Relaxed crystal structures

NbWFe4 (P63mc), relaxed in r2SCAN:
{"group": "P6_3mc", "cell": {"a": 4.837, "c": 7.913}, "sites": [["Nb", "2b", "1/3", "2/3", 0.063], ["W", "2b", "1/3", "2/3", 0.4433], ["Fe", "2a", 0, 0, 0.0009], ["Fe", "6c", 0.8309, 0.1691, 0.2521]]}

NbWFe4 (P63mc), relaxed in PBEsol:
{"group": "P6_3mc", "cell": {"a": 4.667, "c": 7.689}, "sites": [["Nb", "2b", "1/3", "2/3", 0.063], ["W", "2b", "1/3", "2/3", 0.4271], ["Fe", "2a", 0, 0, -0.0034], ["Fe", "6c", 0.8288, 0.1712, 0.2475]]}

NbWMn4 (P63mc), relaxed in r2SCAN:
{"group": "P6_3mc", "cell": {"a": 4.952, "c": 7.925}, "sites": [["Nb", "2b", "1/3", "2/3", 0.063], ["W", "2b", "1/3", "2/3", 0.4239], ["Mn", "2a", 0, 0, -0.0066], ["Mn", "6c", 0.8275, 0.1725, 0.2442]]}

NbWMn2 (Fm-3m), relaxed in r2SCAN:
{"group": "Fm-3m", "cell": {"a": 6.025}, "sites": [["Nb", "4a", 0, 0, 0], ["W", "4b", 0.5, 0.5, 0.5], ["Mn", "8c", 0.25, 0.25, 0.25]]}

Nb3W3Mn7 (R3m), relaxed in r2SCAN:
{"group": "R3m", "cell": {"a": 4.934, "c": 26.842}, "sites": [["Mn", "3a", 0, 0, 0], ["Mn", "9b", 0.8367, 0.1633, 0.2567], ["Mn", "9b", 0.162, 0.838, 0.743], ["Nb", "3a", 0, 0, 0.3531], ["Nb", "3a", 0, 0, 0.6462], ["Nb", "3a", 0, 0, 0.1634], ["W", "3a", 0, 0, 0.837], ["W", "3a", 0, 0, 0.4535], ["W", "3a", 0, 0, 0.5459]]}

Nb2W6Mn (P-3m1), relaxed in r2SCAN:
{"group": "P-3m1", "cell": {"a": 4.488, "c": 8.214}, "sites": [["Nb", "2d", "1/3", "2/3", 0.2176], ["Mn", "1a", 0, 0, 0], ["W", "2d", "1/3", "2/3", 0.5583], ["W", "2c", 0, 0, 0.3335], ["W", "2d", "1/3", "2/3", 0.8891]]}

NbWMn4 (F-43m), relaxed in r2SCAN:
{"group": "F-43m", "cell": {"a": 6.963}, "sites": [["Nb", "4a", 0, 0, 0], ["W", "4c", 0.25, 0.25, 0.25], ["Mn", "16e", 0.6249, 0.6249, 0.6249]]}

NbWS4 (P-6m2), relaxed in r2SCAN:
{"group": "P-6m2", "cell": {"a": 3.264, "c": 12.85}, "sites": [["Nb", "1c", "1/3", "2/3", 0], ["W", "1f", "2/3", "1/3", 0.5], ["S", "2i", "2/3", "1/3", 0.1233], ["S", "2h", "1/3", "2/3", 0.3809]]}

NbWCo4 (F-43m), relaxed in r2SCAN:
{"group": "F-43m", "cell": {"a": 6.724}, "sites": [["Nb", "4a", 0, 0, 0], ["W", "4c", 0.25, 0.25, 0.25], ["Co", "16e", 0.625, 0.625, 0.625]]}

NbV6W2 (P-3m1), relaxed in r2SCAN:
{"group": "P-3m1", "cell": {"a": 4.335, "c": 8.025}, "sites": [["Nb", "1a", 0, 0, 0], ["W", "2d", "1/3", "2/3", 0.8771], ["V", "2d", "1/3", "2/3", 0.23], ["V", "2c", 0, 0, 0.3475], ["V", "2d", "1/3", "2/3", 0.5488]]}
